Relaxed surfaces of TaRu3 (P63/mmc)

Miller indices refer to the conventional cell with roughly a = 5.5 Å, c = 4.5 Å. A slab's termination, or an adsorbate's site, needn't be the most stable one. Unless it was free, the lattice is the bulk crystal's, which may come from another functional.

A (0001) slab (18 Ru and 6 Ta atoms), relaxed in r2SCAN:
24
Lattice="5.5538 0 0 -2.7769 4.8097 0 0 0 25.7755" pbc="T T F"
Ru 0 1.588 7.476
Ru -1.402 4.016 7.476
Ru 1.402 4.016 7.476
Ta 2.777 1.603 7.597
Ta 0 3.206 9.537
Ru 1.396 0.806 9.582
Ru 4.157 0.806 9.582
Ru 2.777 3.197 9.582
Ru 0 1.58 11.763
Ru -1.408 4.02 11.763
Ru 1.408 4.02 11.763
Ta 2.777 1.603 11.97
Ta 0 3.206 13.805
Ru 1.369 0.79 14.012
Ru 4.185 0.79 14.012
Ru 2.777 3.229 14.012
Ru 0 1.612 16.194
Ta 2.777 1.603 16.238
Ru -1.381 4.004 16.194
Ru 1.381 4.004 16.194
Ta 0 3.206 18.178
Ru 1.375 0.794 18.3
Ru 4.179 0.794 18.3
Ru 2.777 3.222 18.3

A (20-21) slab (30 Ru and 10 Ta atoms), relaxed in r2SCAN:
40
Lattice="5.5538 0 0 2.7769 9.9414 0 0 0 23.6744" pbc="T T F"
Ru 5.554 0.155 7.455
Ru 1.528 5.091 7.542
Ru 4.026 5.091 7.542
Ta 2.778 0.235 7.661
Ru 1.363 2.476 7.83
Ru 4.191 2.476 7.83
Ru 5.554 7.222 7.769
Ta 2.778 7.558 7.904
Ru 5.554 3.976 9.537
Ru 4.201 8.904 9.552
Ru 6.907 8.903 9.551
Ta 2.777 3.942 9.662
Ta 5.554 1.227 9.807
Ru 4.139 6.239 9.834
Ru 6.969 6.239 9.834
Ru 2.777 1.305 9.916
Ru 5.554 7.789 11.626
Ru 1.369 2.805 11.679
Ru 4.185 2.805 11.679
Ta 2.777 7.797 11.716
Ru 1.369 0.156 11.996
Ru 4.184 0.155 11.996
Ru 2.777 5.113 12.049
Ta 5.554 5.104 11.959
Ru 2.777 1.656 13.758
Ru 4.192 6.663 13.84
Ru 6.916 6.663 13.84
Ta 5.554 1.734 13.868
Ta 5.554 8.96 14.012
Ru 1.423 3.998 14.123
Ru 4.13 3.998 14.123
Ru 2.777 8.926 14.137
Ru 1.363 0.485 15.844
Ru 4.191 0.484 15.845
Ta 5.553 5.344 15.77
Ru 2.777 5.679 15.905
Ta 2.776 2.726 16.014
Ru 4.305 7.811 16.133
Ru 6.803 7.81 16.132
Ru 5.553 2.805 16.219

A (30-31) slab (42 Ru and 14 Ta atoms), relaxed in r2SCAN:
56
Lattice="5.5538 0 0 2.7769 13.9087 0 0 0 24.6835" pbc="T T F"
Ru 5.553 0.394 7.495
Ru 1.373 2.735 7.563
Ru 4.18 2.735 7.563
Ta 2.777 0.499 7.684
Ru 5.555 11.652 8.182
Ru 4.055 9.44 8.308
Ru 7.055 9.438 8.307
Ta 2.777 11.876 8.287
Ru 5.553 4.586 8.938
Ta 2.776 4.507 9.014
Ru 1.376 6.849 8.975
Ru 4.179 6.849 8.975
Ta 5.554 1.853 9.648
Ru 2.777 1.959 9.745
Ru 4.19 13.497 9.741
Ru 6.918 13.497 9.741
Ru 5.554 8.612 10.408
Ru 4.146 10.909 10.394
Ru 6.962 10.909 10.394
Ta 2.777 8.625 10.555
Ru 1.373 3.732 11.205
Ru 4.18 3.733 11.205
Ru 2.777 6.004 11.19
Ta 5.554 6.07 11.187
Ru 1.4 1.143 11.97
Ru 4.153 1.143 11.969
Ru 5.554 12.69 11.953
Ta 2.777 12.754 12.024
Ru 4.154 7.776 12.714
Ru 6.955 7.776 12.714
Ru 2.777 10.137 12.73
Ta 5.554 10.074 12.66
Ta 5.553 2.849 13.497
Ru 2.776 2.915 13.494
Ru 1.373 5.186 13.479
Ru 4.18 5.187 13.479
Ta 2.777 0.294 14.129
Ru 5.554 0.307 14.275
Ru 4.185 11.919 14.289
Ru 6.923 11.919 14.29
Ru 2.777 6.96 14.938
Ru 4.141 9.331 14.943
Ru 6.966 9.331 14.943
Ta 5.554 7.066 15.036
Ru 1.375 2.07 15.709
Ru 4.178 2.07 15.709
Ru 5.555 4.333 15.746
Ta 2.778 4.412 15.67
Ta 5.553 10.951 16.396
Ru 4.275 13.388 16.376
Ru 6.829 13.389 16.376
Ru 2.776 11.176 16.502
Ta 2.777 8.42 17
Ru 1.373 6.184 17.12
Ru 4.181 6.184 17.12
Ru 5.554 8.525 17.189
